Relaxed structures: SiBiTe3

Sheets with different numbers of (0001) layers were taken from layered SiBiTe3, stacked as in the bulk. Indices refer to the conventional cell of the ordered crystal (P-31m). Each sheet stands free in vacuum, and its atoms and in-plane lattice relaxed.

SiBiTe3 (P-31m), relaxed in HSE06+D3 (VASP):
{"group": "P-31m", "cell": {"a": 7.276, "c": 7.384}, "sites": [["Bi", "2c", "1/3", "2/3", 0], ["Si", "2e", 0, 0, 0.1562], ["Te", "6k", 0, 0.3263, 0.2677]]}

SiBiTe3 (P-31m), relaxed in rVV10 (our DFT code):
{"group": "P-31m", "cell": {"a": 7.422, "c": 7.231}, "sites": [["Bi", "2c", "1/3", "2/3", 0], ["Si", "2e", 0, 0, 0.1619], ["Te", "6k", 0, 0.3263, 0.2796]]}

SiBiTe3 (P-31m), relaxed in LDA (CP2K):
{"group": "P-31m", "cell": {"a": 7.231, "c": 7.053}, "sites": [["Bi", "2c", "1/3", "2/3", 0], ["Si", "2e", 0, 0, 0.1625], ["Te", "6k", 0, 0.3285, 0.2812]]}

A sheet of SiBiTe3 (P-31m), 1 layer, relaxed in HSE06+D3 (VASP):
10
Lattice="7.2709 0 0 -3.6354 6.2968 0 0 0 17.0465" pbc="T T F"
Te 4.901 0 6.539
Te 1.185 2.052 6.539
Te -2.451 4.245 6.539
Si 0 0 7.369
Bi 3.635 2.099 8.523
Bi 0 4.198 8.523
Si 0 0 9.677
Te 2.37 0 10.507
Te -1.185 2.052 10.507
Te 2.451 4.245 10.507

A sheet of SiBiTe3 (P-31m), 1 layer, relaxed in rVV10 (our DFT code):
10
Lattice="7.383 0 0 -3.6915 6.3938 0 0 0 17.0465" pbc="T T F"
Te 4.977 0 6.492
Te 1.203 2.084 6.492
Te -2.488 4.31 6.492
Si 0 0 7.354
Bi 3.691 2.131 8.523
Bi 0 4.263 8.523
Si 0 0 9.693
Te 2.406 0 10.554
Te -1.203 2.084 10.554
Te 2.488 4.31 10.554

A sheet of SiBiTe3 (P-31m), 1 layer, relaxed in r2SCAN+D3(BJ) (our DFT code):
10
Lattice="7.2861 0 0 -3.6431 6.31 0 0 0 17.0465" pbc="T T F"
Te 4.913 0 6.529
Te 1.186 2.055 6.529
Te -2.457 4.255 6.529
Si 0 0 7.368
Bi 3.643 2.103 8.523
Bi 0 4.207 8.523
Si 0 0 9.679
Te 2.373 0 10.517
Te -1.186 2.055 10.517
Te 2.457 4.255 10.517

A sheet of SiBiTe3 (P-31m), 1 layer, relaxed in LDA (CP2K):
10
Lattice="7.1859 0 0 -3.593 6.2232 0 0 0 17.0465" pbc="T T F"
Te 4.824 0 6.533
Te 1.181 2.045 6.533
Te -2.412 4.178 6.533
Si 0 0 7.378
Bi 3.593 2.074 8.523
Bi 0 4.149 8.523
Si 0 0 9.669
Te 2.362 0 10.513
Te -1.181 2.045 10.513
Te 2.412 4.178 10.513

A sheet of SiBiTe3 (P-31m), 2 layers, relaxed in HSE06+D3 (VASP):
20
Lattice="7.2726 0 0 -3.6363 6.2983 0 0 0 24.2657" pbc="T T F"
Te 4.904 0 6.454
Te 1.184 2.051 6.454
Te -2.452 4.247 6.454
Si 0 0 7.287
Bi 3.636 2.099 8.433
Bi 0 4.199 8.433
Si 0 0 9.594
Te 2.374 0 10.416
Te -1.187 2.056 10.416
Te 2.449 4.242 10.416
Te 4.899 0 13.85
Te 1.187 2.056 13.85
Te -2.449 4.242 13.85
Si 0 0 14.671
Bi 3.636 2.099 15.833
Bi 0 4.199 15.833
Si 0 0 16.979
Te 2.368 0 17.811
Te -1.184 2.051 17.811
Te 2.452 4.247 17.811

A sheet of SiBiTe3 (P-31m), 2 layers, relaxed in rVV10 (our DFT code):
20
Lattice="7.4004 0 0 -3.7002 6.4089 0 0 0 24.2657" pbc="T T F"
Te 4.995 0 6.473
Te 1.203 2.083 6.473
Te -2.497 4.326 6.473
Si 0 0 7.339
Bi 3.7 2.136 8.49
Bi 0 4.273 8.49
Si 0 0 9.68
Te 2.421 0 10.527
Te -1.21 2.096 10.527
Te 2.49 4.313 10.527
Te 4.98 0 13.738
Te 1.21 2.096 13.738
Te -2.49 4.313 13.738
Si 0 0 14.586
Bi 3.7 2.136 15.776
Bi 0 4.273 15.776
Si 0 0 16.926
Te 2.406 0 17.793
Te -1.203 2.083 17.793
Te 2.497 4.326 17.793

A sheet of SiBiTe3 (P-31m), 2 layers, relaxed in r2SCAN+D3(BJ) (our DFT code):
20
Lattice="7.2886 0 0 -3.6443 6.3121 0 0 0 24.2657" pbc="T T F"
Te 4.918 0 6.47
Te 1.185 2.053 6.47
Te -2.459 4.259 6.47
Si 0 0 7.316
Bi 3.644 2.104 8.455
Bi 0 4.208 8.455
Si 0 0 9.627
Te 2.381 0 10.453
Te -1.19 2.062 10.453
Te 2.454 4.25 10.453
Te 4.908 0 13.813
Te 1.19 2.062 13.813
Te -2.454 4.25 13.813
Si 0 0 14.638
Bi 3.644 2.104 15.811
Bi 0 4.208 15.811
Si 0 0 16.95
Te 2.37 0 17.796
Te -1.185 2.053 17.796
Te 2.459 4.259 17.796

A sheet of SiBiTe3 (P-31m), 2 layers, relaxed in LDA (CP2K):
20
Lattice="7.2076 0 0 -3.6038 6.242 0 0 0 24.2657" pbc="T T F"
Te 4.846 0 6.612
Te 1.181 2.046 6.612
Te -2.423 4.196 6.612
Si 0 0 7.46
Bi 3.604 2.081 8.588
Bi 0 4.161 8.588
Si 0 0 9.752
Te 2.374 0 10.585
Te -1.187 2.056 10.585
Te 2.417 4.186 10.585
Te 4.833 0 13.68
Te 1.187 2.056 13.68
Te -2.417 4.186 13.68
Si 0 0 14.514
Bi 3.604 2.081 15.677
Bi 0 4.161 15.677
Si 0 0 16.806
Te 2.362 0 17.654
Te -1.181 2.046 17.654
Te 2.423 4.196 17.654
